Relaxed structures: P-3m1 SnSe2(0001) on P42/mnm TiO2(110)

6 cells of SnSe2(0001) on 4 of TiO2(110), with [1-100] along [1-10]; the film is strained by +2.8% and −2.3% in the plane and +0.0% along its normal. The learned potential PET-MAD placed the film on the substrate, for up to three pairs of terminations. DFT then relaxed up to 6 Å on each side of the interface, with the rest of the substrate held and the rest of the film rigid, and the same atoms of each slab alone.

The interface (96 O, 48 Se, 24 Sn and 48 Ti atoms), relaxed in r2SCAN+rVV10:
216
Lattice="0 6.4877 0 -11.8296 0 0 0 0 56" pbc="T T F"
O -11.819 6.484 6.564
O -8.862 6.484 6.564
O -5.905 6.484 6.564
O -2.947 6.484 6.564
Ti -10.333 0.003 7.626
Ti -7.375 0.003 7.626
Ti -4.418 0.003 7.626
Ti -1.461 0.003 7.626
O -10.346 2.026 7.692
O -7.389 2.026 7.692
O -4.431 2.026 7.692
O -1.474 2.026 7.692
O -10.345 4.46 7.697
O -7.387 4.46 7.697
O -4.43 4.46 7.697
O -1.473 4.46 7.697
Ti -11.826 3.245 8.019
Ti -8.869 3.245 8.019
Ti -5.911 3.245 8.019
Ti -2.954 3.245 8.019
O -8.872 0.003 9.102
O -5.915 0.003 9.102
O -2.957 0.003 9.102
O 0 0.003 9.102
O -8.872 3.242 9.816
O -5.915 3.242 9.816
O -2.957 3.242 9.816
O 0 3.242 9.816
Ti -11.818 6.487 10.954
Ti -8.861 6.487 10.954
Ti -5.903 6.487 10.954
Ti -2.946 6.487 10.954
O -10.351 1.298 11.063
O -7.394 1.298 11.063
O -4.436 1.298 11.063
O -1.479 1.298 11.063
O -10.352 5.187 11.063
O -7.394 5.187 11.063
O -4.437 5.187 11.063
O -1.48 5.187 11.063
Ti -10.351 3.243 11.175
Ti -7.394 3.243 11.175
Ti -4.437 3.243 11.175
Ti -1.479 3.243 11.175
O -8.872 3.244 12.351
O -5.915 3.244 12.351
O -2.957 3.244 12.351
O 0 3.244 12.351
O -8.872 0 13.055
O -5.915 0 13.055
O -2.957 0 13.055
O 0 0 13.055
Ti -10.351 0 14.325
Ti -7.394 0 14.325
Ti -4.436 0 14.325
Ti -1.479 0 14.325
O -10.351 1.974 14.325
O -7.394 1.974 14.325
O -4.436 1.974 14.325
O -1.479 1.974 14.325
Ti -8.872 3.244 14.325
Ti -5.915 3.244 14.325
Ti -2.957 3.244 14.325
Ti 0 3.244 14.325
O -10.351 4.514 14.325
O -7.394 4.514 14.325
O -4.436 4.514 14.325
O -1.479 4.514 14.325
O -8.872 0 15.594
O -5.915 0 15.594
O -2.957 0 15.594
O 0 0 15.594
O -8.872 3.244 16.299
O -5.915 3.244 16.299
O -2.957 3.244 16.299
O 0 3.244 16.299
Ti -8.872 0 17.568
Ti -5.915 0 17.568
Ti -2.957 0 17.568
Ti 0 0 17.568
O -10.351 1.27 17.568
O -7.394 1.27 17.568
O -4.436 1.27 17.568
O -1.479 1.27 17.568
Ti -10.351 3.244 17.568
Ti -7.394 3.244 17.568
Ti -4.436 3.244 17.568
Ti -1.479 3.244 17.568
O -10.351 5.218 17.568
O -7.394 5.218 17.568
O -4.436 5.218 17.568
O -1.479 5.218 17.568
O -8.872 3.244 18.838
O -5.915 3.244 18.838
O -2.957 3.244 18.838
O 0 3.244 18.838
O -8.872 0 19.542
O -5.915 0 19.542
O -2.957 0 19.542
O 0 0 19.542
Ti -10.351 6.415 20.729
Ti -7.393 6.415 20.729
Ti -4.436 6.415 20.73
Ti -1.479 6.415 20.729
O -10.351 1.945 20.822
O -7.396 1.945 20.817
O -4.436 1.945 20.813
O -1.476 1.945 20.818
O -10.351 4.538 20.803
O -7.391 4.538 20.808
O -4.437 4.538 20.812
O -1.482 4.538 20.807
Ti -8.873 3.187 20.91
Ti -5.915 3.183 20.911
Ti -2.958 3.183 20.911
Ti 0 3.187 20.91
O -5.915 0.003 22.089
O -2.958 0.002 22.089
O -8.873 6.478 22.088
O 0 6.477 22.088
O -5.915 3.237 22.765
O -2.958 3.239 22.765
O -8.873 3.261 22.764
O 0 3.263 22.764
Ti -8.873 0.008 23.895
Ti -5.916 0.006 23.897
Ti -2.958 0.006 23.897
Ti 0 0.008 23.895
O -10.352 1.225 24.167
O -7.397 1.225 24.194
O -4.436 1.225 24.217
O -1.477 1.225 24.189
Ti -4.437 3.25 24.229
Ti -10.352 3.256 24.227
Ti -7.395 3.252 24.227
Ti -1.479 3.253 24.227
O -10.351 5.275 24.226
O -7.392 5.275 24.199
O -4.437 5.275 24.179
O -1.481 5.275 24.204
O -8.874 3.219 25.295
O 0 3.213 25.295
O -5.916 3.278 25.295
O -2.957 3.272 25.295
Se -10.296 1.605 27.768
Se -6.355 1.584 27.767
Se -2.406 1.586 27.768
Se -8.32 4.93 27.802
Se -4.381 4.917 27.797
Se -0.442 4.932 27.803
Sn -8.327 2.711 29.31
Sn -4.38 2.708 29.302
Sn -0.435 2.712 29.312
Sn -10.296 5.973 29.393
Sn -6.354 5.964 29.389
Sn -2.408 5.965 29.39
Se -8.328 0.58 30.942
Se -4.381 0.577 30.935
Se -0.435 0.58 30.944
Se -10.296 3.769 30.897
Se -6.353 3.761 30.893
Se -2.409 3.762 30.894
Se -8.325 2.87 34.085
Se -4.381 2.87 34.085
Se -0.438 2.87 34.085
Se -10.296 6.114 34.085
Se -6.353 6.114 34.085
Se -2.41 6.114 34.085
Sn -8.325 0.712 35.658
Sn -4.382 0.712 35.658
Sn -0.439 0.712 35.658
Sn -10.297 3.956 35.658
Sn -6.353 3.956 35.658
Sn -2.41 3.956 35.658
Se -10.297 1.797 37.232
Se -6.354 1.797 37.232
Se -2.411 1.797 37.232
Se -8.325 5.041 37.232
Se -4.382 5.041 37.232
Se -0.439 5.041 37.232
Se -8.325 2.87 40.304
Se -4.381 2.87 40.304
Se -0.438 2.87 40.304
Se -10.296 6.114 40.304
Se -6.353 6.114 40.304
Se -2.41 6.114 40.304
Sn -8.325 0.712 41.878
Sn -4.382 0.712 41.878
Sn -0.439 0.712 41.878
Sn -10.297 3.956 41.878
Sn -6.353 3.956 41.878
Sn -2.41 3.956 41.878
Se -10.297 1.797 43.451
Se -6.354 1.797 43.451
Se -2.411 1.797 43.451
Se -8.325 5.041 43.451
Se -4.382 5.041 43.451
Se -0.439 5.041 43.451
Se -8.323 2.865 46.476
Se -4.38 2.865 46.476
Se -0.437 2.865 46.476
Se -10.295 6.109 46.476
Se -6.352 6.109 46.476
Se -2.408 6.109 46.476
Sn -8.32 0.704 48.047
Sn -4.377 0.704 48.047
Sn -0.434 0.704 48.047
Sn -10.292 3.947 48.047
Sn -6.349 3.947 48.047
Sn -2.406 3.947 48.047
Se -10.293 1.787 49.613
Se -6.35 1.787 49.613
Se -2.407 1.787 49.613
Se -8.322 5.031 49.613
Se -4.378 5.031 49.613
Se -0.435 5.031 49.613

The strained slab of P-3m1 SnSe2(0001) alone (48 Se and 24 Sn atoms), relaxed in r2SCAN+rVV10:
72
Lattice="0 6.4877 0 -11.8296 0 0 0 0 35.84" pbc="T T F"
Se -10.293 1.638 7.02
Se -6.35 1.639 7.02
Se -2.407 1.638 7.02
Se -8.322 4.883 7.019
Se -4.379 4.883 7.02
Se -0.435 4.882 7.02
Sn -8.322 2.713 8.586
Sn -4.378 2.713 8.586
Sn -0.435 2.713 8.586
Sn -10.293 5.957 8.586
Sn -6.35 5.958 8.586
Sn -2.407 5.957 8.586
Se -8.322 0.544 10.154
Se -4.378 0.544 10.153
Se -0.436 0.544 10.154
Se -10.294 3.788 10.153
Se -6.35 3.788 10.153
Se -2.407 3.788 10.153
Se -8.324 2.859 13.256
Se -4.38 2.859 13.256
Se -0.437 2.859 13.256
Se -10.295 6.103 13.256
Se -6.352 6.103 13.256
Se -2.409 6.103 13.256
Sn -8.324 0.702 14.829
Sn -4.381 0.702 14.829
Sn -0.438 0.702 14.829
Sn -10.296 3.945 14.829
Sn -6.352 3.945 14.829
Sn -2.409 3.945 14.829
Se -10.296 1.787 16.403
Se -6.353 1.787 16.403
Se -2.41 1.787 16.403
Se -8.324 5.03 16.403
Se -4.381 5.03 16.403
Se -0.438 5.03 16.403
Se -8.324 2.859 19.475
Se -4.38 2.859 19.475
Se -0.437 2.859 19.475
Se -10.295 6.103 19.475
Se -6.352 6.103 19.475
Se -2.409 6.103 19.475
Sn -8.324 0.702 21.049
Sn -4.381 0.702 21.049
Sn -0.438 0.702 21.049
Sn -10.296 3.945 21.049
Sn -6.352 3.945 21.049
Sn -2.409 3.945 21.049
Se -10.296 1.787 22.623
Se -6.353 1.787 22.623
Se -2.41 1.787 22.623
Se -8.324 5.03 22.623
Se -4.381 5.03 22.623
Se -0.438 5.03 22.623
Se -8.322 2.854 25.647
Se -4.379 2.854 25.647
Se -0.436 2.854 25.647
Se -10.294 6.098 25.647
Se -6.351 6.098 25.647
Se -2.408 6.098 25.647
Sn -8.319 0.693 27.218
Sn -4.376 0.693 27.218
Sn -0.433 0.693 27.218
Sn -10.291 3.937 27.218
Sn -6.348 3.937 27.218
Sn -2.405 3.937 27.218
Se -10.292 1.776 28.784
Se -6.349 1.776 28.784
Se -2.406 1.776 28.784
Se -8.321 5.02 28.784
Se -4.377 5.02 28.784
Se -0.434 5.02 28.784
